Relaxed surfaces of Nb2O4BrCl (P-1)

Miller indices refer to the conventional cell with roughly a = 3.9 Å, b = 7.3 Å, c = 9.6 Å, alpha = 90.0°, beta = 101.6°, gamma = 90.0°. A slab's termination, or an adsorbate's site, needn't be the most stable one. Unless it was free, the lattice is the bulk crystal's, which may come from another functional.

A (001) slab (4 Br, 4 Cl, 8 Nb and 16 O atoms), relaxed in r2SCAN+rVV10:
32
Lattice="3.8713 0 0 -0.0012 7.3039 0 0 0 31.2106" pbc="T T F"
Br 1.914 4.646 7.374
Cl 1.9 0.992 7.546
O 3.839 2.808 9.267
O 3.835 6.486 9.263
Nb 1.759 2.812 9.443
Nb 1.755 6.486 9.428
O 1.98 0.998 10.241
O 1.967 4.647 10.211
O 1.788 2.826 11.53
O 1.772 6.471 11.501
Nb 2.001 0.985 12.313
Nb 1.994 4.659 12.298
O 3.791 0.983 12.478
O 3.785 4.666 12.483
Cl 1.854 6.488 14.199
Br 1.837 2.815 14.358
Br 3.794 4.74 16.852
Cl 3.778 1.067 17.012
O 1.846 2.89 18.727
O 1.84 6.572 18.733
Nb 3.637 2.897 18.913
Nb 3.631 6.571 18.898
O 3.859 1.085 19.71
O 3.843 4.729 19.681
O 3.664 2.909 21
O 3.651 6.557 20.97
Nb 0.005 1.07 21.782
Nb 0.001 4.744 21.768
O 1.796 1.069 21.947
O 1.792 4.748 21.944
Cl 3.731 6.563 23.664
Br 3.717 2.909 23.837

A (001) slab (6 Br, 6 Cl, 12 Nb and 24 O atoms), relaxed in r2SCAN+rVV10 with the first 16 atoms held:
48
Lattice="3.8713 0 0 -0.0012 7.3039 0 0 0 40.668" pbc="T T F"
Br 3.794 4.741 16.847
Cl 3.777 1.066 17.006
O 1.846 2.89 18.723
O 1.839 6.571 18.73
Nb 3.637 2.896 18.907
Nb 3.63 6.57 18.892
O 3.859 1.084 19.703
O 3.844 4.729 19.676
O 3.665 2.91 20.992
O 3.65 6.555 20.965
Nb 0.008 1.069 21.776
Nb 0 4.743 21.761
O 1.798 1.068 21.938
O 1.791 4.749 21.945
Cl 3.732 6.573 23.662
Br 3.715 2.899 23.821
Br 1.914 4.646 7.374
Cl 1.9 0.992 7.546
O 3.839 2.808 9.267
O 3.835 6.486 9.263
Nb 1.759 2.812 9.443
Nb 1.755 6.486 9.428
O 1.98 0.998 10.241
O 1.967 4.647 10.211
O 1.788 2.826 11.53
O 1.772 6.471 11.501
Nb 2.001 0.985 12.313
Nb 1.994 4.659 12.298
O 3.791 0.983 12.478
O 3.785 4.666 12.483
Cl 1.854 6.488 14.199
Br 1.837 2.815 14.358
Br 1.8 4.824 26.31
Cl 1.784 1.151 26.469
O 3.724 2.973 28.185
O 3.717 6.656 28.19
Nb 1.643 2.981 28.37
Nb 1.637 6.655 28.355
O 1.849 4.813 29.138
O 1.865 1.168 29.167
O 1.657 6.641 30.427
O 1.671 2.993 30.457
Nb 1.882 1.154 31.24
Nb 1.879 4.827 31.225
O 3.674 1.153 31.405
O 3.67 4.832 31.401
Cl 1.737 6.647 33.122
Br 1.723 2.993 33.294
